Relaxed structures: Fm-3m Ar(111) on C2221 Y3TaO7(110)

4 cells of Ar(111) on 1 of Y3TaO7(110), with [1-21] along [1-10]; the film is strained by +1.4% and +1.3% in the plane and −1.0% along its normal. The learned potential PET-MAD placed the film on the substrate, for up to three pairs of terminations. DFT then relaxed up to 6 Å on each side of the interface, with the rest of the substrate held and the rest of the film rigid, and the same atoms of each slab alone.

The interface (Ar28O42Ta6Y18), relaxed in r2SCAN+rVV10:
94
Lattice="6.424 0 0 0 7.4245 0 0 0 53.76" pbc="T T F"
O 3.732 2.911 7.336
O 6.274 3.998 8.509
O 6.212 7.154 8.495
O 3.835 5.577 8.604
O 2.575 0.383 8.774
Ta 4.356 3.655 8.807
Y 0.972 1.955 8.945
Y 1.386 5.593 8.947
Ta 4.405 7.366 9.133
O 5.034 1.823 9.478
O 2.386 3.604 9.557
O 4.543 3.871 11.01
O 4.414 7.16 10.977
O 1.075 1.746 11.073
O 1.115 5.653 11.129
Y 5.363 1.853 11.796
Y 2.407 3.727 11.797
Y 5.491 5.468 12.205
Y 2.109 0 12.252
O 3.306 1.867 12.822
O 3.402 5.568 12.876
O 6.317 0.188 13.081
O 6.19 3.405 13.177
O 1.991 7.236 14.575
O 1.942 4.02 14.725
O 5.908 5.568 14.661
Ta 0.054 0 15.075
Y 3.046 1.91 15.067
Ta 0.062 3.712 15.063
Y 3.494 5.622 15.072
O 4.599 0.308 15.413
O 0.632 1.856 15.478
O 4.549 3.524 15.563
O 0.35 7.117 16.961
O 0.224 3.9 17.057
O 3.138 1.856 17.262
O 3.221 5.568 17.32
Y 1.034 1.802 17.893
Y 4.434 3.712 17.945
Y 4.208 0 18.263
Y 1.185 5.515 18.315
O 5.422 1.856 18.888
O 5.505 5.568 18.947
O 1.995 0.188 19.151
O 1.869 3.405 19.247
O 4.087 7.233 20.647
O 4.082 3.966 20.694
O 1.599 5.566 20.732
Ta 2.14 0.007 21.105
Ta 2.218 3.713 21.13
Y 5.146 1.917 21.168
Y 5.578 5.588 21.154
O 2.714 1.841 21.527
O 0.261 0.279 21.604
O 0.29 3.494 21.601
O 2.496 7.087 22.978
O 2.459 3.888 23.136
O 5.229 5.441 23.336
O 5.12 2.08 23.367
Y 0.283 3.705 23.908
Y 3.107 1.573 23.989
Y 6.27 7.401 24.241
Y 3.194 5.663 24.401
O 1.097 1.791 24.744
O 1.067 5.596 24.954
O 4.239 0.029 25.11
Ar 3.838 3.443 26.618
Ar 0.098 1.46 28.036
Ar 0.1 5.201 28.173
Ar 3.279 7.029 28.218
Ar 4.33 1.473 31.211
Ar 1.13 3.337 31.18
Ar 4.353 5.186 31.206
Ar 1.142 7.056 31.188
Ar 2.18 1.468 34.232
Ar 5.392 3.324 34.232
Ar 2.18 5.18 34.232
Ar 5.392 7.036 34.232
Ar 0.038 1.468 37.192
Ar 3.25 3.324 37.192
Ar 0.038 5.18 37.192
Ar 3.25 7.036 37.192
Ar 4.321 1.468 40.152
Ar 1.109 3.324 40.152
Ar 4.321 5.18 40.152
Ar 1.109 7.036 40.152
Ar 2.196 1.431 43.261
Ar 5.408 3.287 43.261
Ar 2.196 5.143 43.261
Ar 5.408 6.999 43.261
Ar 0.051 1.439 46.319
Ar 3.263 3.296 46.319
Ar 0.051 5.152 46.319
Ar 3.263 7.008 46.319

The strained slab of Fm-3m Ar(111) alone (Ar28), relaxed in r2SCAN+rVV10:
28
Lattice="6.424 0 0 0 7.4245 0 0 0 32" pbc="T T F"
Ar 6.354 1.354 6.891
Ar 3.139 3.209 6.883
Ar 6.35 5.07 6.887
Ar 3.14 6.921 6.891
Ar 4.216 1.351 9.947
Ar 0.996 3.2 9.937
Ar 4.21 5.052 9.926
Ar 0.999 6.922 9.943
Ar 2.101 1.446 13.031
Ar 5.313 3.302 13.031
Ar 2.101 5.158 13.031
Ar 5.313 7.014 13.031
Ar 6.384 1.446 15.991
Ar 3.172 3.302 15.991
Ar 6.384 5.158 15.991
Ar 3.172 7.014 15.991
Ar 4.243 1.446 18.95
Ar 1.031 3.302 18.95
Ar 4.243 5.158 18.95
Ar 1.031 7.014 18.95
Ar 2.118 1.409 22.059
Ar 5.33 3.265 22.059
Ar 2.118 5.121 22.059
Ar 5.33 6.977 22.059
Ar 6.397 1.417 25.117
Ar 3.185 3.273 25.117
Ar 6.397 5.13 25.117
Ar 3.185 6.986 25.117

The interface (Ar28O42Ta6Y18), relaxed in r2SCAN+rVV10:
94
Lattice="6.424 0 0 0 7.4245 0 0 0 51.84" pbc="T T F"
O 2.3 3.737 6.638
O 5.466 1.874 6.787
O 5.433 5.501 6.995
Y 3.35 1.954 7.346
Y 0.265 3.684 7.493
Y 3.425 5.281 7.756
Y 6.245 7.416 7.834
O 1.305 1.722 8.406
O 1.406 5.785 8.376
O 4.07 0.171 8.614
O 4.047 3.376 8.77
O 6.242 7.205 10.149
O 6.279 3.981 10.152
O 3.817 5.548 10.223
Y 0.97 1.871 10.591
Ta 4.402 3.713 10.642
Y 1.382 5.624 10.574
Ta 4.317 7.417 10.618
O 4.941 1.852 11.029
O 2.455 0.242 11.064
O 2.455 3.516 11.112
O 4.671 7.117 12.502
O 4.545 3.9 12.598
O 1.036 1.856 12.802
O 1.118 5.568 12.861
Y 5.355 1.802 13.434
Y 2.332 3.712 13.486
Y 2.106 0 13.804
Y 5.507 5.515 13.856
O 3.32 1.856 14.428
O 3.402 5.568 14.487
O 6.317 0.188 14.692
O 6.19 3.405 14.788
O 1.991 7.236 16.186
O 1.942 4.02 16.336
O 5.908 5.568 16.271
Ta 0.054 0 16.686
Y 3.046 1.91 16.677
Ta 0.062 3.712 16.674
Y 3.494 5.622 16.682
O 4.599 0.308 17.024
O 0.632 1.856 17.088
O 4.549 3.524 17.174
O 0.35 7.117 18.572
O 0.224 3.9 18.668
O 3.144 1.831 18.867
O 3.233 5.574 18.932
Y 1.049 1.746 19.536
Y 4.437 3.704 19.495
Y 4.136 0.009 19.956
Y 1.177 5.559 19.951
O 5.425 1.932 20.623
O 1.995 0.154 20.747
O 5.47 5.456 20.679
O 2.126 3.438 20.772
O 4.149 7.306 22.208
O 1.512 5.532 22.27
Ta 2.134 3.652 22.617
Y 5.142 1.878 22.816
Y 5.577 5.66 22.815
Ta 2.18 7.362 22.942
O 3.97 4.088 22.968
O 2.692 1.861 23.143
O 0.262 0.288 23.232
O 0.325 3.441 23.242
O 2.775 6.631 24.436
Ar 4.891 1.787 25.942
Ar 5.446 5.566 26.063
Ar 2.135 3.954 26.566
Ar 1.613 0.387 27.154
Ar 5.837 3.58 29.327
Ar 5.652 7.324 29.837
Ar 2.497 5.604 29.926
Ar 2.642 1.993 30.057
Ar 3.674 0.16 32.925
Ar 0.462 2.016 32.925
Ar 3.674 3.872 32.925
Ar 0.462 5.728 32.925
Ar 1.532 0.16 35.885
Ar 4.744 2.016 35.885
Ar 1.532 3.872 35.885
Ar 4.744 5.728 35.885
Ar 5.815 0.16 38.844
Ar 2.603 2.016 38.844
Ar 5.815 3.872 38.844
Ar 2.603 5.728 38.844
Ar 3.69 0.123 41.953
Ar 0.478 1.979 41.953
Ar 3.69 3.835 41.953
Ar 0.478 5.691 41.953
Ar 1.545 0.131 45.011
Ar 4.757 1.987 45.011
Ar 1.545 3.844 45.011
Ar 4.757 5.7 45.011
